Relaxed point defects in Cd3ZnSe4 (P-43m)

Each is one defect in a periodic cell, named by the atoms that it adds and removes. Nearby atoms may have rearranged, and its site needn't be the most stable one. Unless it was free, the lattice is the bulk crystal's, which may come from another functional.

Se in place of one Cd atom (Cd17Se25Zn6, charge -2), relaxed in r2SCAN+rVV10:
48
Lattice="-5.984 -5.984 5.984 -5.984 5.984 5.984 -5.984 0 -11.968" pbc="T T T"
Cd -8.805 0.059 -8.89
Se -10.375 -1.473 -7.42
Se -7.171 1.456 -7.446
Se -10.536 4.544 -7.28
Zn -11.581 0.2 -6.144
Cd -8.75 2.974 -6.061
Zn -5.995 -0.041 -5.961
Cd -8.989 -3.169 -5.867
Zn -11.853 -5.944 -5.847
Se -7.41 -1.469 -4.533
Se -4.547 1.365 -4.5
Se -10.332 1.497 -4.525
Se -13.363 4.533 -4.547
Se -10.658 -4.462 -4.376
Se -13.438 -2.394 -3.633
Cd -11.926 2.967 -2.997
Cd -5.981 2.97 -2.963
Cd -9.029 -0.151 -2.873
Cd -2.975 -0.009 -2.888
Cd -14.815 -0.154 -2.85
Se -10.68 -1.581 -1.5
Se -13.289 1.399 -1.369
Se -7.394 1.354 -1.397
Se -10.496 4.524 -1.387
Se -4.546 -1.477 -1.342
Cd -9.073 -2.986 -0.041
Zn -11.788 -0.062 -0.001
Cd -8.934 2.949 0.031
Zn -6.034 -0.085 0.066
Se -7.415 4.627 1.406
Se -7.473 -1.487 1.472
Se -13.316 -1.383 1.463
Se -4.612 1.275 1.497
Se -10.474 1.393 1.506
Cd -15.002 0.031 2.94
Cd -5.85 3.145 2.883
Cd -5.971 -2.973 3.043
Cd -11.959 2.974 3.019
Cd -8.933 -0.036 3.144
Se -7.302 1.602 4.426
Se -7.352 -4.582 4.631
Se -13.392 1.412 4.586
Se -10.538 -1.516 4.651
Zn -11.92 0.038 5.99
Cd -8.943 2.891 6.061
Cd -8.919 -3.129 6.179
Se -7.652 -0.605 6.631
Se -10.534 1.375 7.532

Se in place of one Cd atom (Cd35Se49Zn12, charge +2), relaxed in r2SCAN+rVV10:
96
Lattice="5.984 11.968 5.984 5.984 5.984 -11.968 -5.984 11.968 -5.984" pbc="T T T"
Se 1.396 19.399 -16.52
Cd 3.041 17.918 -14.905
Se 4.573 13.354 -13.36
Se 1.423 16.518 -13.4
Se 4.555 25.344 -13.375
Zn -0.002 11.963 -11.959
Cd 3.008 14.964 -11.961
Zn 0.083 17.92 -11.928
Cd 3.042 20.883 -11.927
Se 1.431 13.385 -10.55
Se 4.557 16.548 -10.555
Se -1.418 16.551 -10.572
Se 4.553 22.521 -10.555
Se 4.604 10.53 -10.522
Se 7.407 13.413 -10.536
Se 1.419 19.384 -10.53
Se 5.985 8.967 -8.971
Cd 0.001 14.967 -8.977
Cd 5.982 15.003 -8.976
Cd 3.002 17.953 -8.958
Cd 5.985 20.942 -8.976
Cd 2.988 23.931 -8.961
Cd 5.983 26.894 -8.976
Cd 2.95 12.013 -8.914
Cd -0.001 20.945 -8.935
Se 4.589 7.428 -7.411
Se 1.393 10.549 -7.414
Se 7.37 10.523 -7.432
Se -1.44 13.389 -7.402
Se 4.568 13.407 -7.413
Se 1.412 16.535 -7.409
Se 7.41 16.549 -7.401
Se 4.567 19.38 -7.4
Se 1.42 22.52 -7.394
Se 7.417 22.526 -7.398
Se 4.57 25.345 -7.398
Zn -0.006 11.982 -5.977
Zn 5.906 11.999 -5.952
Cd -2.94 15.033 -6.03
Cd 2.987 14.979 -5.978
Cd 8.963 14.964 -5.996
Zn 11.889 17.923 -6.017
Zn 0.01 17.962 -5.98
Zn 5.974 17.95 -5.99
Cd 2.986 20.94 -5.981
Cd 8.931 20.889 -6.027
Cd 2.995 26.916 -5.99
Cd 2.941 9.051 -5.938
Se 1.425 7.405 -4.578
Se -1.431 10.549 -4.565
Se 1.431 13.379 -4.578
Se 7.407 13.355 -4.595
Se -1.398 16.523 -4.55
Se 4.572 16.531 -4.565
Se 10.546 16.518 -4.553
Se 1.414 19.378 -4.553
Se 7.384 19.385 -4.558
Se 4.556 22.523 -4.565
Se 4.565 10.54 -4.544
Cd 8.931 17.921 -3.05
Cd -2.943 17.999 -3.052
Cd 3.005 6.003 -2.994
Cd -0.001 8.972 -2.984
Cd 2.989 11.984 -2.976
Cd 0.046 14.959 -2.992
Cd 5.989 14.955 -3.007
Cd 2.993 17.952 -2.999
Cd -0.007 20.948 -2.981
Cd 5.942 20.945 -2.993
Cd 2.982 23.936 -3.005
Se 1.423 4.559 -1.446
Se 4.558 7.397 -1.406
Se 1.416 10.543 -1.425
Se -1.396 13.395 -1.431
Se 4.583 13.389 -1.426
Se 1.43 16.537 -1.418
Se 7.423 16.536 -1.425
Se 4.56 19.367 -1.417
Se 1.415 22.542 -1.391
Zn 0.095 6.019 -0.026
Cd 3.006 8.998 -0.005
Zn 0.013 11.966 0.006
Zn 5.986 11.97 0.004
Cd 3.001 14.957 -0.012
Zn 0.013 17.943 -0.001
Zn 5.982 17.952 -0.011
Cd 2.989 20.932 -0.005
Se 4.57 10.554 1.429
Se 1.419 13.4 1.411
Se 7.408 13.391 1.414
Se 4.568 16.541 1.406
Se 1.421 19.366 1.416
Cd 2.981 11.971 2.973
Cd 5.98 14.963 2.954
Cd 2.999 17.949 2.977
Se 4.566 13.401 4.548

Se in place of one Cd atom (Cd35Se49Zn12), relaxed in r2SCAN+rVV10:
96
Lattice="5.984 11.968 5.984 5.984 5.984 -11.968 -5.984 11.968 -5.984" pbc="T T T"
Cd 2.994 11.964 -14.95
Cd 3.003 17.962 -14.888
Se 1.417 16.498 -13.394
Se 4.548 25.337 -13.389
Se 4.507 19.432 -13.346
Cd 2.993 14.926 -11.969
Zn 5.918 17.954 -11.974
Cd 2.863 21.083 -12.023
Zn 5.975 23.94 -11.96
Zn 0.067 17.898 -11.897
Se 4.556 10.569 -10.66
Se 7.361 19.369 -10.569
Se 4.535 22.524 -10.565
Se 1.443 13.341 -10.535
Se -1.419 16.497 -10.527
Se 4.524 16.524 -10.542
Se 1.438 19.384 -10.545
Se 5.514 8.385 -9.533
Cd -0.003 14.904 -8.971
Cd 5.95 14.943 -8.986
Cd 8.925 17.938 -9.011
Cd 2.968 17.951 -8.954
Cd 5.936 20.938 -9.002
Cd 2.99 23.943 -8.979
Cd 5.971 26.907 -8.993
Cd 3.043 11.949 -8.939
Cd 8.851 11.915 -8.833
Se 7.2 10.485 -7.47
Se 1.41 10.545 -7.411
Se -1.468 13.382 -7.38
Se 4.566 13.39 -7.372
Se 1.376 16.517 -7.405
Se 7.384 16.513 -7.417
Se 4.553 19.365 -7.401
Se 1.408 22.506 -7.424
Se 7.375 22.506 -7.439
Se 4.569 25.351 -7.398
Se 4.535 7.273 -7.35
Cd 3.033 9.019 -5.995
Zn -0.006 11.973 -5.982
Zn 6.067 11.954 -5.989
Cd 8.946 14.924 -5.999
Cd -2.974 15.043 -5.977
Cd 2.97 14.964 -5.991
Zn -0.056 17.928 -5.982
Zn 5.97 17.933 -5.992
Cd 2.973 20.944 -5.995
Cd 8.945 20.914 -6.038
Zn 5.985 23.92 -5.989
Se -4.585 13.249 -4.713
Se 1.431 7.425 -4.602
Se -1.461 10.571 -4.567
Se 4.562 10.575 -4.55
Se 1.395 13.395 -4.562
Se 4.538 16.533 -4.565
Se 10.529 16.492 -4.588
Se 1.406 19.344 -4.602
Se 7.391 19.361 -4.579
Se 4.557 22.508 -4.57
Se 7.388 13.413 -4.523
Se -1.471 16.573 -4.496
Cd 2.987 5.995 -3.02
Cd -0.013 8.982 -3.033
Cd 5.957 8.961 -3.007
Cd 2.96 11.965 -2.989
Cd -0.029 14.956 -2.987
Cd 5.931 14.962 -2.971
Cd 8.943 17.907 -3.025
Cd 2.968 17.958 -2.993
Cd -0.049 20.882 -3.05
Cd 5.976 20.934 -3.003
Cd 2.984 23.941 -3.018
Se 1.415 4.553 -1.458
Se 1.423 22.436 -1.51
Se -1.4 7.398 -1.43
Se 4.535 7.401 -1.424
Se 1.366 10.555 -1.428
Se 4.531 13.373 -1.408
Se 1.404 16.533 -1.423
Se 7.378 16.515 -1.417
Se 4.559 19.368 -1.424
Zn 0.083 6.031 -0.023
Cd 2.962 8.991 -0.018
Zn 5.97 11.945 -0.018
Cd 2.968 14.962 0.001
Cd 8.976 14.962 -0.014
Zn 5.977 17.947 -0.005
Cd 2.987 20.937 -0.008
Se 1.444 7.409 1.442
Se 4.541 10.542 1.403
Se 7.398 13.378 1.392
Se 4.555 16.531 1.418
Se 1.429 19.366 1.419
Cd 5.971 14.933 2.967
Se 4.541 13.354 4.519
Zn 5.918 11.821 5.842

Se in place of one Cd atom (Cd35Se49Zn12, charge -1, atomic moments summing to 0.6 μB), relaxed in r2SCAN+rVV10:
96
Lattice="5.984 11.968 5.984 5.984 5.984 -11.968 -5.984 11.968 -5.984" pbc="T T T"
Se 1.301 19.426 -16.476
Cd 0.014 14.969 -14.963
Cd 2.942 18.036 -14.966
Cd 2.999 11.931 -14.871
Cd 2.925 23.839 -14.832
Se 1.472 16.5 -13.389
Se 4.553 19.383 -13.363
Se 4.571 25.327 -13.374
Zn 0.049 11.934 -11.966
Cd -2.954 14.936 -11.969
Cd 3.041 14.935 -11.972
Zn 5.982 17.962 -11.966
Cd 2.919 21.021 -12.032
Zn 0.052 17.9 -11.944
Zn 6.001 23.928 -11.941
Se 4.326 11.021 -11.001
Se 4.564 22.495 -10.556
Se 1.399 13.431 -10.544
Se -1.412 16.517 -10.534
Se 4.583 16.523 -10.534
Se 1.467 19.356 -10.543
Se 7.406 19.372 -10.542
Se 7.434 25.323 -10.508
Se 4.915 9.064 -9.654
Cd 0.031 8.979 -8.957
Cd -2.973 11.964 -8.952
Cd 6.006 14.942 -8.982
Cd 3.004 17.946 -8.961
Cd 0.035 20.935 -9.001
Cd 5.973 20.944 -8.97
Cd 3.025 23.938 -8.977
Cd 3.063 5.998 -8.902
Cd 3.003 12.071 -8.929
Cd -0.022 14.972 -8.939
Se 7.255 10.412 -7.503
Se 4.692 7.341 -7.387
Se 1.497 10.532 -7.402
Se -1.423 13.395 -7.369
Se 4.63 13.386 -7.36
Se 1.434 16.525 -7.383
Se 7.42 16.518 -7.398
Se 4.579 19.349 -7.387
Se 7.429 22.419 -7.356
Se 1.45 22.508 -7.405
Se 4.607 25.335 -7.398
Zn 0.032 5.968 -5.961
Cd 3.135 8.92 -6.04
Zn -5.914 11.948 -5.967
Zn 6.116 11.883 -6.004
Zn 0.046 11.961 -6.008
Cd 3.005 14.933 -5.983
Cd 9.002 14.952 -5.97
Zn -0.005 17.933 -5.953
Zn 5.971 17.903 -5.964
Cd 3.016 20.938 -5.974
Cd -2.974 8.949 -5.95
Cd -3.029 14.922 -5.89
Cd 9.018 20.735 -5.909
Se 1.457 7.441 -4.595
Se -1.447 10.62 -4.591
Se 4.589 10.555 -4.55
Se 1.429 13.383 -4.551
Se 10.559 16.531 -4.562
Se 1.436 19.362 -4.56
Se 7.424 13.39 -4.544
Se -1.438 16.541 -4.53
Se 4.548 16.501 -4.537
Se 7.356 19.272 -4.501
Se 4.584 22.511 -4.547
Cd 0.046 9.084 -3.092
Cd 0.023 3.012 -2.982
Cd 3.024 6.023 -3.019
Cd 3.021 11.975 -2.989
Cd -0.015 14.953 -2.983
Cd 6.002 14.955 -2.973
Cd 3.006 17.959 -2.965
Cd -0.006 20.912 -2.983
Se -1.346 7.495 -1.515
Se 1.495 4.569 -1.439
Se 4.605 7.407 -1.422
Se 1.442 10.566 -1.414
Se 4.585 13.382 -1.396
Se 1.433 16.52 -1.412
Se 7.423 16.51 -1.399
Se 4.593 19.364 -1.397
Se 1.447 22.469 -1.424
Zn 0.209 6.175 -0.129
Cd 3.058 9.014 -0.021
Zn 6.024 11.963 0.007
Cd 3.009 14.96 0.015
Se 1.541 7.45 1.445
Se 4.602 10.56 1.434
Se 7.433 13.386 1.435
Se 4.568 16.539 1.444
Cd 2.989 11.962 2.988
Se 4.621 13.339 4.527

Se in place of one Cd atom (Cd35Se49Zn12, charge +1, atomic moments summing to 0.7 μB), relaxed in r2SCAN+rVV10:
96
Lattice="5.984 11.968 5.984 5.984 5.984 -11.968 -5.984 11.968 -5.984" pbc="T T T"
Se 1.332 19.413 -16.5
Cd 2.95 17.987 -14.988
Se 1.439 16.518 -13.4
Se 4.534 25.338 -13.382
Zn -0.002 11.965 -11.964
Cd 3.004 14.962 -11.96
Zn 5.976 17.962 -11.96
Zn 0.068 17.874 -11.914
Cd 3.023 20.874 -11.936
Se 4.581 10.635 -10.597
Se 1.398 13.411 -10.552
Se 7.389 19.389 -10.551
Se 4.536 22.523 -10.558
Se 7.393 13.42 -10.545
Se -1.429 16.525 -10.537
Se 4.55 16.55 -10.54
Se 1.407 19.376 -10.523
Cd 2.95 12.014 -8.966
Cd 5.971 14.993 -8.962
Cd 8.965 17.97 -8.985
Cd 5.978 20.958 -8.971
Cd 2.98 23.941 -8.96
Cd 5.988 26.914 -8.975
Cd -0.018 14.959 -8.947
Cd 2.996 17.963 -8.947
Se 5.715 9.298 -8.661
Se 1.421 10.551 -7.408
Se 7.375 10.608 -7.356
Se -1.445 13.387 -7.386
Se 4.542 13.41 -7.402
Se 1.406 16.543 -7.4
Se 7.404 16.55 -7.401
Se 4.568 19.388 -7.39
Se 1.418 22.522 -7.392
Se 7.42 22.523 -7.397
Se 4.569 25.35 -7.405
Se 4.57 7.351 -7.316
Zn 0.002 5.996 -5.983
Cd -2.991 8.98 -5.99
Zn -0.003 11.978 -5.981
Cd -3.036 14.937 -5.963
Cd 2.975 14.989 -5.964
Cd 8.961 14.969 -5.988
Zn -0.006 17.959 -5.973
Zn 5.988 17.967 -5.977
Cd 2.982 20.945 -5.97
Cd 8.982 20.913 -6.012
Cd 2.996 26.92 -5.988
Cd 2.957 8.995 -5.949
Zn 5.882 12.049 -5.896
Se -1.443 10.572 -4.568
Se 1.416 13.394 -4.564
Se 7.395 13.401 -4.551
Se -1.429 16.507 -4.579
Se 4.568 16.547 -4.559
Se 10.558 16.516 -4.571
Se 1.406 19.376 -4.552
Se 7.416 19.39 -4.554
Se 4.562 22.519 -4.562
Se 1.401 7.414 -4.548
Se 4.54 10.548 -4.534
Cd 3.001 6.006 -2.994
Cd -0.02 9.009 -2.998
Cd 5.976 8.985 -2.957
Cd 2.97 11.995 -2.965
Cd 0.001 14.966 -2.987
Cd 5.979 14.989 -2.971
Cd 8.984 17.934 -3.031
Cd 2.986 17.961 -2.988
Cd -0.018 20.944 -2.984
Cd 5.971 20.948 -2.989
Cd 2.989 23.934 -2.994
Se 1.44 4.555 -1.447
Se -1.418 7.405 -1.424
Se 4.553 7.41 -1.402
Se 1.404 10.556 -1.413
Se -1.428 13.378 -1.442
Se 4.571 13.398 -1.415
Se 1.414 16.537 -1.422
Se 7.429 16.556 -1.415
Se 4.564 19.374 -1.418
Se 1.412 22.518 -1.418
Zn 0.084 6.035 -0.078
Cd 2.996 9.007 0.001
Zn 5.986 11.978 0.009
Cd 2.987 14.967 -0.004
Zn 0.001 17.951 0
Se 4.563 10.562 1.43
Se 7.41 13.392 1.419
Se 4.563 16.539 1.407
Se 1.418 19.371 1.41
Cd 3.026 6.02 2.911
Cd 5.981 14.967 2.968
Cd 2.995 17.956 2.978
Se 4.577 13.388 4.55
Zn 5.981 11.968 5.981
